Relaxed point defects in AlTlRbCsS4 (C2)

Each is one defect in a periodic cell, named by the atoms that it adds and removes. Nearby atoms may have rearranged, and its site needn't be the most stable one. Unless it was free, the lattice is the bulk crystal's, which may come from another functional.

Be in place of one Al atom (Al5BeCs6Rb6S24Tl6, charge -1), loosely relaxed in r2SCAN:
48
Lattice="0 11.7748 0 5.3206 0 -11.3237 -11.5397 5.8874 -0.3023" pbc="T T T"
Rb -2.601 4.263 -11.339
S -4.208 12.933 -10.865
S 3.591 1.224 -10.776
S -0.237 7.141 -10.812
S -5.73 16.409 -9.891
S -1.823 10.453 -9.751
S 2.041 4.617 -9.578
Cs -7.505 13.465 -8.822
Cs -3.758 7.509 -8.743
Tl -3.659 11.816 -8.658
Tl 4.006 0.141 -8.57
Tl 0.191 6.051 -8.584
Cs 0.204 13.414 -8.647
S -1.715 4.622 -7.651
S -5.574 10.459 -7.677
S 2.086 10.501 -7.53
S -7.096 7.067 -6.563
S -3.208 12.905 -6.42
S 0.619 7.058 -6.32
Rb -8.835 10.114 -5.918
Rb -5.083 4.245 -5.809
Al -1.183 5.776 -5.779
Al -5.009 11.643 -5.838
Al 2.659 11.671 -5.677
Rb -1.095 10.115 -5.549
S -6.764 12.999 -5.309
S -2.943 7.112 -5.207
S 0.92 1.243 -5.081
S -8.376 16.35 -4.13
S -0.688 4.585 -3.926
S -4.543 10.487 -3.946
Tl -2.575 6.012 -2.972
Tl -6.406 11.988 -3.04
Cs -6.516 7.578 -2.927
Cs -2.534 13.444 -2.86
Tl 1.277 0.142 -2.787
Cs 1.219 7.612 -2.767
S -8.334 10.591 -2.12
S -4.463 4.643 -1.963
S -0.597 10.573 -1.822
S -9.819 7.077 -0.872
S -6.009 13.031 -0.794
S -2.046 7.041 -0.732
Rb -3.642 10.159 -0.178
Al -7.76 11.686 -0.223
Al -3.838 5.789 -0.107
Rb -0.006 4.144 -0.039
Be -0.026 11.726 -0.016

Be in place of one Al atom (Al5BeCs6Rb6S24Tl6, charge +1), loosely relaxed in r2SCAN:
48
Lattice="0 11.7748 0 5.3206 0 -11.3237 -11.5397 5.8874 -0.3023" pbc="T T T"
Al -2.409 11.634 -11.478
Al 1.387 5.765 -11.346
Rb 5.169 4.279 -11.155
Rb 1.273 10.039 -11.102
S 3.35 1.15 -10.977
S -4.154 13.013 -10.938
S -0.444 6.992 -10.766
S -5.195 5.312 -10.709
S -1.878 10.52 -9.581
S 1.89 4.502 -9.527
Tl 4.091 0.473 -8.75
Tl -3.789 11.961 -8.687
Tl 0.009 5.912 -8.53
Cs -3.562 7.66 -8.508
Cs 0.005 13.408 -8.468
Cs 3.76 7.398 -8.287
S -5.674 10.524 -7.74
S 2.442 10.57 -7.697
S -1.835 4.571 -7.432
S -6.78 7.002 -6.726
S -3.333 12.975 -6.433
S 0.555 7.091 -6.347
Al -8.611 5.777 -6.067
Rb -8.858 10.123 -5.914
Al -5.105 11.659 -5.856
Rb -4.922 4.185 -5.58
Al -1.185 5.794 -5.636
Rb -1.314 10.144 -5.576
S -6.851 12.955 -5.173
S 1.204 1.22 -5.106
S -2.923 7.134 -5.018
S -4.521 10.427 -4.054
S -8.157 16.377 -4.148
S -0.596 4.644 -3.77
Cs -6.263 7.565 -3.058
Cs -10.136 13.425 -3.139
Tl -6.388 11.761 -2.984
Cs -2.701 13.522 -2.997
Tl 1.356 11.703 -2.919
Tl -2.446 6.096 -2.779
S -0.74 10.663 -2.138
S -8.292 10.384 -1.964
S -4.396 4.653 -1.937
S -5.913 12.861 -0.773
S -10 6.918 -0.641
Rb -7.464 4.075 -0.479
S -2.16 7.122 -0.506
Be -0.464 11.8 -0.459

Be in place of one Al atom (Al5BeCs6Rb6S24Tl6, atomic moments summing to 0.6 μB), loosely relaxed in r2SCAN:
48
Lattice="0 11.7748 0 5.3206 0 -11.3237 -11.5397 5.8874 -0.3023" pbc="T T T"
Al -2.405 11.615 -11.495
Al 1.382 5.79 -11.334
S -4.84 5.519 -11.056
Rb 1.342 10.06 -11.061
Rb 5.093 4.159 -11.037
S -4.123 13.028 -10.965
S 3.452 1.021 -10.838
S -0.445 7.018 -10.761
S -1.912 10.5 -9.59
S 1.887 4.546 -9.516
Tl -7.243 5.812 -8.917
Tl -3.765 12.024 -8.695
Cs 0.18 13.372 -8.588
Tl -0.055 5.897 -8.534
Cs -3.722 7.655 -8.436
Cs 3.7 7.486 -8.245
S -5.698 10.609 -7.783
S 2.126 10.509 -7.51
S -1.862 4.546 -7.409
S -6.956 7.058 -6.554
S -3.339 13.006 -6.427
S 0.578 7.011 -6.335
Rb -8.809 10.052 -5.977
Al -8.766 17.596 -6.028
Al -5.11 11.687 -5.877
Rb -1.116 10.173 -5.712
Al -1.178 5.759 -5.616
Rb -5.036 4.255 -5.502
S -6.847 12.974 -5.16
S 1.02 1.285 -5.134
S -2.876 7.151 -4.998
S -4.531 10.395 -4.115
S -8.302 16.408 -4.11
S -0.614 4.612 -3.743
Cs -10.172 13.472 -3.136
Cs -6.342 7.544 -3.031
Tl -6.383 11.701 -3.01
Tl 1.284 0.111 -2.924
Cs -2.688 13.466 -2.923
Tl -2.413 6.116 -2.76
S -0.721 10.653 -2.131
S -8.319 10.403 -1.995
S -4.371 4.672 -1.929
S -9.763 7.187 -0.93
S -5.879 12.798 -0.796
Rb -7.393 4.036 -0.633
S -2.152 7.132 -0.481
Be -0.41 11.747 -0.418
